Relaxed surfaces of WMo14 (I4/m)

Miller indices refer to the conventional cell with roughly a = 7.0 Å, c = 9.5 Å. A slab's termination, or an adsorbate's site, needn't be the most stable one. Unless it was free, the lattice is the bulk crystal's, which may come from another functional.

A (123) slab (56 Mo and 4 W atoms), relaxed in r2SCAN:
60
Lattice="6.869 0 0 3.2516 15.3426 0 0 0 21.4297" pbc="T T F"
Mo 3.252 5.629 7.449
Mo 2.168 0.504 7.461
Mo 6.511 1.537 7.455
Mo 3.98 2.556 7.452
Mo 1.448 3.587 7.459
Mo 5.785 4.604 7.458
Mo 7.588 6.663 7.451
Mo 5.069 7.679 7.45
Mo 2.525 8.7 7.452
W 6.87 9.717 7.474
Mo 4.35 10.736 7.451
Mo 8.677 11.757 7.457
Mo 6.149 12.771 7.458
Mo 3.622 13.808 7.455
Mo 7.958 14.829 7.462
Mo 0.004 0 9.591
Mo 4.342 1.026 9.588
Mo 1.811 2.046 9.591
Mo 6.149 3.067 9.59
W 3.618 4.092 9.589
Mo 1.087 5.113 9.589
Mo 5.424 6.139 9.589
Mo 2.895 7.16 9.585
Mo 7.233 8.183 9.595
Mo 4.7 9.207 9.591
Mo 2.174 10.23 9.589
Mo 6.509 11.254 9.599
Mo 3.979 12.276 9.592
Mo 8.318 13.298 9.592
Mo 5.784 14.322 9.595
Mo 2.173 0.513 11.839
Mo 6.511 1.533 11.842
Mo 3.98 2.559 11.838
Mo 1.45 3.579 11.835
Mo 5.786 4.603 11.838
Mo 3.256 5.625 11.838
Mo 7.595 6.648 11.83
Mo 5.061 7.671 11.84
Mo 2.535 8.694 11.839
Mo 6.871 9.719 11.835
Mo 4.339 10.742 11.845
Mo 8.68 11.762 11.841
Mo 6.148 12.788 11.84
W 3.617 13.81 11.841
Mo 7.955 14.834 11.84
Mo 0.003 0.003 13.978
Mo 4.342 1.022 13.975
Mo 1.815 2.054 13.968
Mo 6.146 3.073 13.968
Mo 3.613 4.093 13.974
Mo 7.955 5.131 13.972
Mo 5.427 6.144 13.973
Mo 2.885 7.166 13.979
W 7.234 8.184 13.955
Mo 4.71 9.201 13.978
Mo 2.166 10.222 13.98
Mo 6.516 11.238 13.979
Mo 3.982 12.272 13.981
Mo 8.318 13.297 13.972
Mo 5.787 14.314 13.97

A (123) slab with H2O added as an adsorbate (2 H, 56 Mo, 1 O and 4 W atoms), relaxed in r2SCAN with the first 30 atoms held:
63
Lattice="6.869 0 0 3.2516 15.3426 0 0 0 21.4297" pbc="T T F"
Mo 2.168 0.504 6.211
Mo 6.511 1.537 6.205
Mo 3.98 2.556 6.202
Mo 1.448 3.587 6.209
Mo 5.785 4.604 6.208
Mo 3.252 5.629 6.199
Mo 7.588 6.663 6.201
Mo 5.069 7.679 6.2
Mo 2.525 8.7 6.202
W 6.87 9.717 6.224
Mo 4.35 10.736 6.201
Mo 8.677 11.757 6.207
Mo 6.149 12.771 6.208
Mo 3.622 13.808 6.205
Mo 7.958 14.829 6.212
Mo 0.004 0 8.341
Mo 4.342 1.026 8.338
Mo 1.811 2.046 8.341
Mo 6.149 3.067 8.34
W 3.618 4.092 8.339
Mo 1.087 5.113 8.339
Mo 5.424 6.139 8.339
Mo 2.895 7.16 8.335
Mo 7.233 8.183 8.345
Mo 4.7 9.207 8.341
Mo 2.174 10.23 8.339
Mo 6.509 11.254 8.349
Mo 3.979 12.276 8.342
Mo 8.318 13.298 8.342
Mo 5.784 14.322 8.345
Mo 2.174 0.514 10.583
Mo 6.508 1.532 10.59
Mo 3.996 2.566 10.592
Mo 1.433 3.574 10.587
Mo 5.786 4.604 10.588
Mo 3.258 5.623 10.587
Mo 7.594 6.649 10.579
Mo 5.06 7.667 10.59
Mo 2.536 8.694 10.589
Mo 6.871 9.72 10.583
Mo 4.34 10.742 10.594
Mo 8.68 11.764 10.59
Mo 6.148 12.788 10.588
W 3.618 13.813 10.59
Mo 7.955 14.837 10.592
Mo 4.339 1.01 12.718
Mo 1.823 2.043 12.698
Mo 3.602 4.105 12.716
Mo 7.954 5.145 12.705
Mo 5.423 6.162 12.724
Mo 2.882 7.173 12.739
W 7.234 8.189 12.711
Mo 4.711 9.206 12.736
Mo 9.035 10.224 12.736
Mo 6.515 11.237 12.737
Mo 3.985 12.268 12.737
Mo 8.317 13.292 12.726
Mo 5.79 14.307 12.728
Mo 3.264 15.328 12.728
Mo 6.14 3.071 12.827
O 6.122 3.068 15.126
H 6.791 2.434 15.421
H 6.413 3.943 15.418

A (123) slab with NH3 added as an adsorbate (3 H, 56 Mo, 1 N and 4 W atoms), relaxed in r2SCAN with the first 30 atoms held:
64
Lattice="6.869 0 0 3.2516 15.3426 0 0 0 21.4297" pbc="T T F"
Mo 2.168 0.504 6.211
Mo 6.511 1.537 6.205
Mo 3.98 2.556 6.202
Mo 1.448 3.587 6.209
Mo 5.785 4.604 6.208
Mo 3.252 5.629 6.199
Mo 7.588 6.663 6.201
Mo 5.069 7.679 6.2
Mo 2.525 8.7 6.202
W 6.87 9.717 6.224
Mo 4.35 10.736 6.201
Mo 8.677 11.757 6.207
Mo 6.149 12.771 6.208
Mo 3.622 13.808 6.205
Mo 7.958 14.829 6.212
Mo 0.004 0 8.341
Mo 4.342 1.026 8.338
Mo 1.811 2.046 8.341
Mo 6.149 3.067 8.34
W 3.618 4.092 8.339
Mo 1.087 5.113 8.339
Mo 5.424 6.139 8.339
Mo 2.895 7.16 8.335
Mo 7.233 8.183 8.345
Mo 4.7 9.207 8.341
Mo 2.174 10.23 8.339
Mo 6.509 11.254 8.349
Mo 3.979 12.276 8.342
Mo 8.318 13.298 8.342
Mo 5.784 14.322 8.345
Mo 2.173 0.513 10.588
Mo 6.511 1.533 10.589
Mo 3.978 2.558 10.586
Mo 1.451 3.586 10.587
Mo 5.785 4.603 10.586
Mo 3.256 5.626 10.581
Mo 7.594 6.647 10.581
Mo 5.082 7.679 10.593
Mo 2.513 8.686 10.592
Mo 6.872 9.721 10.586
Mo 4.34 10.741 10.588
Mo 8.68 11.763 10.589
Mo 6.147 12.783 10.591
W 3.618 13.81 10.589
Mo 7.955 14.835 10.588
Mo 0.005 0.005 12.734
Mo 4.341 1.019 12.731
Mo 1.817 2.051 12.728
Mo 6.144 3.067 12.719
Mo 3.614 4.087 12.733
Mo 1.09 5.117 12.721
Mo 5.422 6.125 12.705
Mo 2.899 7.152 12.712
Mo 4.696 9.217 12.71
Mo 9.035 10.237 12.713
Mo 6.511 11.253 12.729
Mo 3.982 12.28 12.738
Mo 8.32 13.301 12.724
Mo 5.786 14.317 12.73
W 7.234 8.183 12.855
N 7.184 8.167 15.136
H 7.882 7.53 15.507
H 6.271 7.86 15.461
H 7.357 9.095 15.508

A (123) slab with NH3 added as an adsorbate (3 H, 56 Mo, 1 N and 4 W atoms), relaxed in r2SCAN with the first 30 atoms held:
64
Lattice="6.869 0 0 3.2516 15.3426 0 0 0 21.4297" pbc="T T F"
Mo 2.168 0.504 6.211
Mo 6.511 1.537 6.205
Mo 3.98 2.556 6.202
Mo 1.448 3.587 6.209
Mo 5.785 4.604 6.208
Mo 3.252 5.629 6.199
Mo 7.588 6.663 6.201
Mo 5.069 7.679 6.2
Mo 2.525 8.7 6.202
W 6.87 9.717 6.224
Mo 4.35 10.736 6.201
Mo 8.677 11.757 6.207
Mo 6.149 12.771 6.208
Mo 3.622 13.808 6.205
Mo 7.958 14.829 6.212
Mo 0.004 0 8.341
Mo 4.342 1.026 8.338
Mo 1.811 2.046 8.341
Mo 6.149 3.067 8.34
W 3.618 4.092 8.339
Mo 1.087 5.113 8.339
Mo 5.424 6.139 8.339
Mo 2.895 7.16 8.335
Mo 7.233 8.183 8.345
Mo 4.7 9.207 8.341
Mo 2.174 10.23 8.339
Mo 6.509 11.254 8.349
Mo 3.979 12.276 8.342
Mo 8.318 13.298 8.342
Mo 5.784 14.322 8.345
Mo 2.192 0.52 10.593
Mo 6.491 1.525 10.595
Mo 3.982 2.562 10.582
Mo 1.45 3.576 10.581
Mo 5.787 4.603 10.587
Mo 3.255 5.62 10.59
Mo 7.596 6.648 10.579
Mo 5.06 7.671 10.588
Mo 2.535 8.694 10.589
Mo 6.871 9.718 10.584
Mo 4.339 10.741 10.594
Mo 8.681 11.767 10.594
Mo 6.147 12.788 10.588
W 3.619 13.81 10.584
Mo 7.956 14.829 10.585
Mo 1.8 2.066 12.704
Mo 6.148 3.08 12.708
Mo 3.608 4.106 12.723
Mo 7.951 5.134 12.732
Mo 5.428 6.144 12.725
Mo 2.882 7.166 12.739
W 7.235 8.184 12.712
Mo 4.71 9.198 12.735
Mo 2.167 10.217 12.738
Mo 6.514 11.233 12.732
Mo 3.986 12.268 12.738
Mo 8.325 13.282 12.72
Mo 5.783 14.301 12.707
Mo 3.264 15.335 12.719
Mo 4.349 1.024 12.867
N 4.278 1.005 15.164
H 4.786 0.209 15.535
H 3.316 0.944 15.486
H 4.683 1.854 15.546

A (310) slab (56 Mo and 4 W atoms), relaxed in r2SCAN:
60
Lattice="9.452 0 0 -4.726 11.1463 0 0 0 21.4342" pbc="T T F"
Mo 3.158 4.455 7.449
Mo 6.294 4.455 7.449
Mo 0 -0.001 7.457
Mo 3.157 0.005 7.451
Mo 6.295 0.005 7.451
Mo 1.583 2.23 7.459
W 4.726 2.23 7.473
Mo 7.869 2.23 7.459
Mo 0 4.457 7.452
Mo -1.574 6.684 7.462
Mo 1.574 6.684 7.462
Mo 4.726 6.692 7.464
Mo -3.15 8.917 7.452
Mo 0 8.912 7.46
Mo 3.15 8.917 7.452
Mo 1.575 -0.001 9.594
Mo 4.726 -0.001 9.589
Mo 7.877 -0.001 9.594
Mo 0 2.23 9.595
Mo 3.15 2.23 9.598
Mo 6.302 2.23 9.598
Mo -1.574 4.457 9.594
Mo 1.574 4.457 9.594
Mo 4.726 4.458 9.596
Mo 0 6.685 9.595
Mo 3.15 6.686 9.593
Mo 6.302 6.686 9.593
Mo -1.577 8.918 9.588
Mo 1.577 8.918 9.588
W 4.726 8.919 9.592
Mo 0 -0.001 11.839
Mo 3.15 -0.001 11.836
Mo 6.302 -0.001 11.836
Mo 1.575 2.23 11.841
Mo 4.726 2.23 11.845
Mo 7.877 2.23 11.841
W 0 4.457 11.842
Mo 3.149 4.458 11.846
Mo 6.303 4.458 11.846
Mo -1.576 6.69 11.841
Mo 1.576 6.69 11.841
Mo 4.726 6.691 11.839
Mo -3.152 8.918 11.84
Mo 0 8.918 11.838
Mo 3.152 8.918 11.84
Mo 1.583 -0.001 13.976
W 4.726 -0.001 13.961
Mo 7.869 -0.001 13.976
Mo 0 2.23 13.977
Mo 3.157 2.224 13.983
Mo 6.295 2.224 13.983
Mo -1.576 4.459 13.982
Mo 1.576 4.459 13.982
Mo 4.726 4.464 13.974
Mo 0 6.683 13.97
Mo 3.152 6.692 13.972
Mo 6.3 6.692 13.972
Mo -1.568 8.92 13.985
Mo 1.568 8.92 13.985
Mo 4.726 8.918 13.982

A (310) slab with H2O added as an adsorbate (2 H, 56 Mo, 1 O and 4 W atoms), relaxed in r2SCAN with the first 30 atoms held:
63
Lattice="9.452 0 0 -4.726 11.1463 0 0 0 21.4342" pbc="T T F"
Mo 0 -0.001 6.207
Mo 3.157 0.005 6.201
Mo 6.295 0.005 6.201
Mo 1.583 2.23 6.209
W 4.726 2.23 6.223
Mo 7.869 2.23 6.209
Mo 0 4.457 6.202
Mo 3.158 4.455 6.199
Mo 6.294 4.455 6.199
Mo -1.574 6.684 6.212
Mo 1.574 6.684 6.212
Mo 4.726 6.692 6.214
Mo -3.15 8.917 6.202
Mo 0 8.912 6.21
Mo 3.15 8.917 6.202
Mo 1.575 -0.001 8.344
Mo 4.726 -0.001 8.339
Mo 7.877 -0.001 8.344
Mo 0 2.23 8.345
Mo 3.15 2.23 8.348
Mo 6.302 2.23 8.348
Mo -1.574 4.457 8.344
Mo 1.574 4.457 8.344
Mo 4.726 4.458 8.346
Mo 0 6.685 8.345
Mo 3.15 6.686 8.343
Mo 6.302 6.686 8.343
Mo -1.577 8.918 8.338
Mo 1.577 8.918 8.338
W 4.726 8.919 8.342
Mo 3.152 0 10.583
Mo 6.3 -0.001 10.584
Mo 1.574 2.23 10.588
Mo 4.726 2.229 10.596
Mo 7.878 2.23 10.588
W 0 4.455 10.593
Mo 3.15 4.454 10.592
Mo 6.302 4.455 10.592
Mo -1.577 6.689 10.592
Mo 1.577 6.689 10.592
Mo 4.726 6.706 10.595
Mo -3.15 8.917 10.588
Mo 0 8.918 10.588
Mo 3.149 8.917 10.587
Mo 4.726 11.127 10.594
Mo 1.596 0.006 12.7
W 4.726 0.002 12.712
Mo 7.857 0.005 12.7
Mo 0 2.225 12.726
Mo 3.159 2.225 12.738
Mo 6.294 2.226 12.738
Mo -1.574 4.454 12.732
Mo 1.574 4.454 12.732
Mo 4.726 4.463 12.718
Mo 0 6.68 12.719
Mo 3.142 6.689 12.703
Mo 6.31 6.688 12.704
Mo -1.556 8.923 12.733
Mo 1.556 8.922 12.734
Mo 4.726 8.907 12.841
O 4.721 8.905 15.137
H -3.968 9.419 15.435
H 3.931 9.379 15.43

A (310) slab with NH3 added as an adsorbate (3 H, 56 Mo, 1 N and 4 W atoms), relaxed in r2SCAN with the first 30 atoms held:
64
Lattice="9.452 0 0 -4.726 11.1463 0 0 0 21.4342" pbc="T T F"
Mo 0 -0.001 6.207
Mo 3.157 0.005 6.201
Mo 6.295 0.005 6.201
Mo 1.583 2.23 6.209
W 4.726 2.23 6.223
Mo 7.869 2.23 6.209
Mo 0 4.457 6.202
Mo 3.158 4.455 6.199
Mo 6.294 4.455 6.199
Mo -1.574 6.684 6.212
Mo 1.574 6.684 6.212
Mo 4.726 6.692 6.214
Mo -3.15 8.917 6.202
Mo 0 8.912 6.21
Mo 3.15 8.917 6.202
Mo 1.575 -0.001 8.344
Mo 4.726 -0.001 8.339
Mo 7.877 -0.001 8.344
Mo 0 2.23 8.345
Mo 3.15 2.23 8.348
Mo 6.302 2.23 8.348
Mo -1.574 4.457 8.344
Mo 1.574 4.457 8.344
Mo 4.726 4.458 8.346
Mo 0 6.685 8.345
Mo 3.15 6.686 8.343
Mo 6.302 6.686 8.343
Mo -1.577 8.918 8.338
Mo 1.577 8.918 8.338
W 4.726 8.919 8.342
Mo 0 0 10.592
Mo 3.147 0 10.582
Mo 6.305 0 10.582
Mo 1.575 2.23 10.588
Mo 4.726 2.206 10.602
Mo 7.877 2.23 10.588
W 0 4.46 10.593
Mo 3.151 4.461 10.591
Mo 6.301 4.461 10.591
Mo -1.575 6.687 10.587
Mo 1.575 6.687 10.587
Mo 4.726 6.689 10.591
Mo -3.152 8.918 10.586
Mo 0 8.94 10.595
Mo 3.152 8.918 10.586
Mo 1.573 0 12.728
Mo 7.879 0 12.728
Mo 0 2.234 12.72
Mo 3.144 2.23 12.703
Mo 6.308 2.23 12.703
Mo -1.575 4.464 12.736
Mo 1.575 4.464 12.736
Mo 4.726 4.465 12.725
Mo 0 6.686 12.726
Mo 3.153 6.689 12.729
Mo 6.299 6.689 12.729
Mo -1.582 8.914 12.705
Mo 1.582 8.914 12.705
Mo 4.726 8.917 12.724
W 4.726 -0.001 12.865
N 0 11.116 15.142
H 3.902 0.433 15.512
H 5.55 0.433 15.512
H 0 10.158 15.481

A (310) slab with NH3 added as an adsorbate (3 H, 56 Mo, 1 N and 4 W atoms), relaxed in r2SCAN with the first 30 atoms held:
64
Lattice="9.452 0 0 -4.726 11.1463 0 0 0 21.4342" pbc="T T F"
Mo 0 -0.001 6.207
Mo 3.157 0.005 6.201
Mo 6.295 0.005 6.201
Mo 1.583 2.23 6.209
W 4.726 2.23 6.223
Mo 7.869 2.23 6.209
Mo 0 4.457 6.202
Mo 3.158 4.455 6.199
Mo 6.294 4.455 6.199
Mo -1.574 6.684 6.212
Mo 1.574 6.684 6.212
Mo 4.726 6.692 6.214
Mo -3.15 8.917 6.202
Mo 0 8.912 6.21
Mo 3.15 8.917 6.202
Mo 1.575 -0.001 8.344
Mo 4.726 -0.001 8.339
Mo 7.877 -0.001 8.344
Mo 0 2.23 8.345
Mo 3.15 2.23 8.348
Mo 6.302 2.23 8.348
Mo -1.574 4.457 8.344
Mo 1.574 4.457 8.344
Mo 4.726 4.458 8.346
Mo 0 6.685 8.345
Mo 3.15 6.686 8.343
Mo 6.302 6.686 8.343
Mo -1.577 8.918 8.338
Mo 1.577 8.918 8.338
W 4.726 8.919 8.342
Mo 3.152 0 10.582
Mo 6.3 0 10.582
Mo 1.573 2.231 10.588
Mo 4.726 2.231 10.596
Mo 7.879 2.232 10.588
W 0 4.457 10.593
Mo 3.15 4.455 10.592
Mo 6.301 4.455 10.592
Mo -1.576 6.688 10.587
Mo 1.576 6.689 10.587
Mo 4.726 6.711 10.595
Mo -3.145 8.918 10.582
Mo 0 8.917 10.588
Mo 3.145 8.918 10.582
Mo 4.726 11.126 10.596
Mo 1.593 0.003 12.702
W 4.727 0.003 12.706
Mo 7.86 0.004 12.703
Mo 0 2.228 12.728
Mo 3.158 2.225 12.739
Mo 6.294 2.225 12.739
Mo -1.576 4.456 12.735
Mo 1.575 4.456 12.735
Mo 4.726 4.464 12.725
Mo 0 6.679 12.717
Mo 3.145 6.691 12.7
Mo 6.307 6.691 12.7
Mo -1.561 8.92 12.732
Mo 1.563 8.92 12.731
Mo 4.727 8.915 12.882
N 4.728 8.965 15.174
H 5.599 8.605 15.547
H 4.616 9.917 15.507
H 3.966 8.411 15.551
